Relaxed surfaces of SnNd2Ni2 (Immm)

Miller indices refer to the conventional cell with roughly a = 4.4 Å, b = 5.7 Å, c = 8.5 Å. A slab's termination, or an adsorbate's site, needn't be the most stable one. Unless it was free, the lattice is the bulk crystal's, which may come from another functional.

A (001) slab (8 Nd, 8 Ni and 4 Sn atoms), relaxed in r2SCAN:
20
Lattice="4.3361 0 0 0 5.7076 0 0 0 31.9437" pbc="T T F"
Nd 2.168 0 7.933
Ni 0 1.222 9.394
Ni 0 4.485 9.394
Sn 2.168 2.854 9.46
Nd 2.168 0 11.273
Nd 0 2.854 12.058
Sn 0 0 13.812
Ni 2.168 1.657 13.803
Ni 2.168 4.051 13.803
Nd 0 2.854 15.564
Nd 2.168 0 16.38
Ni 0 1.197 18.141
Sn 2.168 2.854 18.132
Ni 0 4.51 18.141
Nd 2.168 0 19.886
Nd 0 2.854 20.671
Sn 0 0 22.484
Ni 2.168 1.632 22.549
Ni 2.168 4.076 22.549
Nd 0 2.854 24.01

A (112) slab (12 Nd, 12 Ni and 6 Sn atoms), relaxed in r2SCAN:
30
Lattice="5.6073 0 0 -1.2283 7.0619 0 0 0 30.1311" pbc="T T F"
Nd 1.813 0.745 8.131
Ni 3.379 3.229 8.171
Sn 3.353 5.903 8.194
Nd 0.525 4.136 8.632
Ni 4.61 1.38 8.97
Ni -0.562 6.244 10.305
Nd 3.445 3.599 10.821
Sn 0.66 1.801 11.031
Nd 2.207 7.029 11.281
Ni 0.636 4.502 11.533
Ni 2.339 2.057 13.167
Nd -0.463 6.581 13.451
Sn 2.313 4.748 13.721
Nd -0.479 2.938 13.973
Ni 3.569 0.336 14.299
Ni 3.991 5.065 15.832
Nd 2.431 2.463 16.158
Sn 5.246 0.653 16.41
Nd 1.187 5.882 16.68
Ni -0.387 3.344 16.964
Ni 1.316 0.899 18.598
Nd 4.124 5.434 18.85
Sn 1.292 3.6 19.1
Nd 4.114 1.802 19.31
Ni 1.286 6.219 19.826
Ni 2.949 4.021 21.161
Nd 1.427 1.265 21.499
Sn 2.978 6.56 21.937
Ni 4.18 2.172 21.96
Nd 0.139 4.656 22.001

A (011) slab (6 Nd, 6 Ni and 3 Sn atoms), relaxed in r2SCAN:
15
Lattice="4.3361 0 0 2.1681 5.1712 0 0 0 27.8754" pbc="T T F"
Nd 2.168 5.098 7.733
Ni 4.336 3.092 8.22
Sn 2.168 2.025 9.087
Ni 4.336 1.113 10.446
Nd 4.336 4.26 10.583
Nd 2.168 1.941 12.523
Ni 2.168 5.032 12.521
Sn 4.336 4.043 13.938
Nd 4.336 0.973 15.352
Ni 2.168 3.054 15.354
Nd 4.336 3.825 17.292
Ni 2.168 1.801 17.429
Sn 4.336 0.889 18.788
Ni 4.336 4.994 19.656
Nd 2.168 2.988 20.142

A (010) slab (10 Nd, 10 Ni and 5 Sn atoms), relaxed in r2SCAN:
25
Lattice="4.3361 0 0 0 8.6249 0 0 0 29.3379" pbc="T T F"
Ni 0 4.312 8.185
Nd 2.168 2.469 8.898
Nd 2.168 6.156 8.898
Sn 0 0 9.003
Ni 0 4.312 10.405
Ni 2.168 0 10.628
Nd 0 1.715 11.814
Sn 2.168 4.312 11.813
Nd 0 6.91 11.814
Ni 2.168 0 13.085
Ni 0 4.312 13.439
Sn 0 0 14.669
Nd 2.168 2.566 14.669
Nd 2.168 6.059 14.669
Ni 0 4.312 15.899
Ni 2.168 0 16.253
Nd 0 1.715 17.524
Sn 2.168 4.312 17.525
Nd 0 6.91 17.524
Ni 2.168 0 18.71
Ni 0 4.312 18.933
Sn 0 0 20.335
Nd 2.168 2.469 20.44
Nd 2.168 6.156 20.44
Ni 0 4.312 21.153

A (031) slab (12 Nd, 12 Ni and 6 Sn atoms), relaxed in r2SCAN:
30
Lattice="4.3361 0 0 2.1681 13.2484 0 0 0 25.9163" pbc="T T F"
Nd 2.168 5.961 7.953
Ni 4.336 12.717 8.278
Sn 4.336 8.312 8.443
Nd 2.168 10.756 8.709
Ni 4.336 4.207 9.056
Nd 4.336 1.15 9.289
Ni 2.168 7.964 10.09
Sn 2.168 3.53 10.174
Ni 4.336 12.308 10.455
Nd 4.336 6.106 10.899
Nd 4.336 9.455 11.503
Ni 4.336 3.19 11.751
Sn 2.168 12.02 11.834
Nd 2.168 1.312 12.458
Ni 2.168 7.497 12.543
Ni 4.336 11.715 13.373
Nd 2.168 4.651 13.458
Sn 4.336 7.192 14.083
Ni 4.336 2.774 14.165
Nd 2.168 9.757 14.414
Nd 2.168 13.106 15.017
Ni 2.168 6.904 15.462
Sn 2.168 2.434 15.742
Ni 4.336 11.247 15.827
Nd 4.336 4.813 16.628
Ni 4.336 1.756 16.86
Nd 4.336 8.456 17.207
Sn 2.168 10.9 17.474
Ni 2.168 6.495 17.638
Nd 2.168 0.003 17.963

A (013) slab (12 Nd, 12 Ni and 6 Sn atoms), relaxed in r2SCAN:
30
Lattice="4.3361 0 0 2.1681 9.5862 0 0 0 29.845" pbc="T T F"
Ni 4.336 0.653 8.25
Nd 4.336 5.852 8.228
Sn 4.336 8.985 8.435
Nd 2.168 2.672 8.817
Ni 2.168 7.603 9.062
Ni 2.168 5.403 10.096
Nd 4.336 0.628 10.868
Sn 4.336 3.947 11.016
Nd 4.336 7.24 11.358
Ni 2.168 2.415 11.772
Ni 2.168 0.278 12.921
Nd 2.168 5.024 13.337
Sn 2.168 8.348 13.64
Nd 4.336 2.131 13.926
Ni 4.336 6.888 14.387
Ni 4.336 4.752 15.458
Nd 4.336 9.509 15.919
Sn 2.168 3.292 16.205
Nd 2.168 6.616 16.508
Ni 4.336 1.776 16.924
Ni 2.168 9.225 18.073
Nd 4.336 4.401 18.487
Sn 4.336 7.693 18.829
Nd 2.168 1.426 18.977
Ni 2.168 6.238 19.749
Ni 2.168 4.037 20.783
Nd 2.168 8.968 21.028
Sn 4.336 2.655 21.41
Ni 2.168 1.401 21.595
Nd 4.336 5.788 21.617
